Relaxed structures: R3c ZnSnO3(11-20) on P42/mnm MgF2(100)

1 cell of ZnSnO3(11-20) on 3 of MgF2(100), with [1-10-1] along [01-1]; the film is strained by −0.5% and −1.7% in the plane and +0.9% along its normal. The learned potential PET-MAD placed the film on the substrate, for up to three pairs of terminations. DFT then relaxed up to 6 Å on each side of the interface, with the rest of the substrate held and the rest of the film rigid, and the same atoms of each slab alone.

The interface (48 F, 24 Mg, 42 O, 14 Sn and 14 Zn atoms), relaxed in r2SCAN+rVV10:
142
Lattice="3.0267 4.5863 0 -6.0533 4.5863 0 0 0 50.4" pbc="T T F"
F -0.001 1.638 6.825
F -3.028 6.224 6.825
F -0.001 6.224 6.825
Mg -1.514 2.237 7.807
Mg -4.541 6.823 7.807
Mg -1.514 6.823 7.807
F -3.027 3.308 8.654
F 0 3.308 8.654
F -3.027 7.894 8.654
F -4.541 5.539 9.267
F -1.514 5.539 9.267
F 1.513 5.539 9.267
Mg -0.001 0.003 10.145
Mg -3.027 4.589 10.145
Mg -0.001 4.589 10.145
F -4.54 3.659 11.033
F -1.514 3.66 11.033
F 1.513 3.66 11.033
F 0 1.375 11.554
F -3.027 5.961 11.554
F 0 5.961 11.554
Mg -1.513 2.293 12.454
Mg 1.513 2.293 12.454
Mg -1.513 6.88 12.454
F -3.027 3.198 13.359
F 0 3.198 13.359
F -3.027 7.784 13.359
F -4.54 5.491 13.843
F -1.513 5.491 13.843
F 1.513 5.491 13.843
Mg 0 0 14.748
Mg -3.027 4.586 14.748
Mg 0 4.586 14.748
F -4.54 3.682 15.652
F -1.513 3.682 15.652
F 1.513 3.682 15.652
F 0 1.388 16.136
F -3.027 5.975 16.136
F 0 5.975 16.136
Mg -1.513 2.293 17.041
Mg 1.513 2.293 17.041
Mg -1.513 6.88 17.041
F -3.027 3.198 17.946
F 0 3.198 17.946
F -3.027 7.784 17.946
F -4.54 5.491 18.429
F -1.513 5.491 18.429
F 1.513 5.491 18.429
Mg 0 0 19.334
Mg -3.027 4.586 19.334
Mg 0 4.586 19.334
F -4.541 3.671 20.233
F -1.509 3.662 20.233
F 1.511 3.672 20.23
F -3.022 5.963 20.747
F -0.003 1.369 20.755
F -0.001 5.95 20.759
Mg 1.513 2.305 21.632
Mg -1.515 2.288 21.654
Mg -1.511 6.892 21.651
F -3.015 3.248 22.503
F -0.003 3.217 22.542
F -3.036 7.826 22.515
F -4.527 5.547 23.064
F -1.512 5.518 23.081
F 1.502 5.499 23.103
Mg -3.047 4.626 23.934
Mg -0.003 4.579 23.949
Mg -6.027 4.587 23.959
F -4.507 3.535 24.687
F -1.589 3.502 24.795
F 1.541 3.518 24.872
O 0.07 1.146 25.546
O -0.198 5.575 25.717
O -2.928 5.63 25.764
Zn -1.471 7.202 26.422
Zn 1.532 5.413 26.541
Sn -4.553 6.612 26.555
Sn -1.495 4.36 26.709
O -3.151 7.901 27.344
O 0.084 3.308 27.376
O -2.968 3.267 27.534
O -1.508 5.653 28.276
O -4.712 5.632 28.359
O 1.593 5.623 28.479
Zn 0.014 2.694 29.249
Sn -0.007 6.611 29.237
Sn -3.041 8.856 29.155
Zn -3.088 5.051 29.274
O -4.421 3.382 29.977
O -1.676 3.36 30.074
O 1.586 3.34 30.262
O 0.059 1.053 30.815
O -0.155 5.658 31.026
O -2.904 5.662 31.116
Sn -1.512 4.303 31.876
Zn 1.523 5.029 31.886
Sn -4.538 6.596 31.88
Zn -1.504 7.32 31.87
O 0.122 3.368 32.638
O -3.183 7.954 32.728
O -2.97 3.349 32.924
O -1.458 5.646 33.489
O -4.695 5.658 33.685
O -1.391 1.075 33.775
Zn 0.009 2.734 34.529
Zn -3.017 5.029 34.545
Sn 0.002 6.597 34.538
Sn -3.025 8.889 34.535
O -4.418 3.368 35.297
O -1.669 3.368 35.387
O 1.57 3.349 35.582
O 0.055 1.059 36.148
O -0.155 5.658 36.344
O -2.904 5.662 36.434
Sn -1.512 4.303 37.193
Zn 1.523 5.029 37.204
Sn -4.538 6.596 37.197
Zn -1.504 7.32 37.187
O 0.122 3.368 37.956
O -3.183 7.954 38.046
O -2.97 3.349 38.241
O -1.461 5.647 38.811
O -4.692 5.654 39.011
O -1.388 1.083 39.109
Zn -0.027 2.715 39.786
Sn -3.006 8.896 39.85
Zn -3.011 4.991 39.859
Sn -0.028 6.569 39.909
O -1.671 3.354 40.627
O -1.408 7.935 40.643
O 1.536 3.368 40.766
O 0.065 1.061 41.567
O -2.946 5.558 41.769
O -0.154 5.641 41.756
Sn -4.462 6.729 42.394
Sn -1.484 4.193 42.458
Zn 1.556 4.928 42.593
Zn -1.396 7.714 42.689
O 0.236 3.454 43.239
O -3.179 7.966 43.284
O -2.799 3.326 43.579

The strained slab of R3c ZnSnO3(11-20) alone (42 O, 14 Sn and 14 Zn atoms), relaxed in r2SCAN+rVV10:
70
Lattice="3.0267 4.5863 0 -6.0533 4.5863 0 0 0 32" pbc="T T F"
O 0.203 1.085 6.947
O -2.812 5.715 7.313
O -0.163 5.67 7.258
Zn 1.621 5.442 7.856
Zn -1.474 7.189 7.971
Sn -4.516 6.487 8.08
Sn -1.437 4.43 8.155
O 0.079 3.267 8.779
O -3.181 7.938 8.774
O -2.954 3.344 8.984
O -1.485 5.653 9.779
O -4.699 5.634 9.897
O 1.612 5.638 9.901
Sn -3.058 8.86 10.626
Zn 0.009 2.697 10.686
Sn 0.021 6.604 10.697
Zn -3.06 5.007 10.755
O -4.422 3.371 11.43
O -1.669 3.361 11.537
O 1.57 3.341 11.72
O 0.054 1.05 12.29
O -0.153 5.658 12.495
O -2.902 5.662 12.585
Sn -1.51 4.303 13.344
Sn -4.537 6.597 13.348
Zn -1.502 7.32 13.338
Zn 1.525 5.029 13.355
O 0.124 3.368 14.107
O -3.181 7.954 14.197
O -2.969 3.349 14.392
O -1.456 5.646 14.957
O -1.389 1.075 15.243
O -4.693 5.658 15.153
Zn 0.011 2.734 15.997
Zn -3.015 5.029 16.013
Sn 0.003 6.597 16.007
Sn -3.023 8.889 16.003
O -4.416 3.368 16.765
O -1.668 3.368 16.855
O 1.571 3.349 17.051
O 0.057 1.059 17.616
O -0.153 5.658 17.812
O -2.902 5.662 17.902
Sn -1.51 4.303 18.661
Zn 1.525 5.029 18.672
Sn -4.537 6.597 18.665
Zn -1.502 7.32 18.655
O 0.124 3.368 19.424
O -3.181 7.954 19.514
O -2.969 3.349 19.709
O -1.459 5.647 20.279
O -4.691 5.654 20.479
O -1.386 1.083 20.577
Zn -0.026 2.715 21.254
Zn -3.009 4.992 21.327
Sn -3.005 8.897 21.318
Sn -0.026 6.569 21.377
O -1.67 3.354 22.095
O -1.407 7.935 22.111
O 1.538 3.368 22.234
O 0.066 1.061 23.036
O -2.944 5.559 23.238
O -0.153 5.641 23.224
Sn -1.482 4.193 23.926
Sn -4.46 6.729 23.862
Zn 1.557 4.929 24.061
Zn -1.394 7.714 24.157
O 0.238 3.454 24.708
O -3.177 7.966 24.752
O -2.797 3.326 25.047
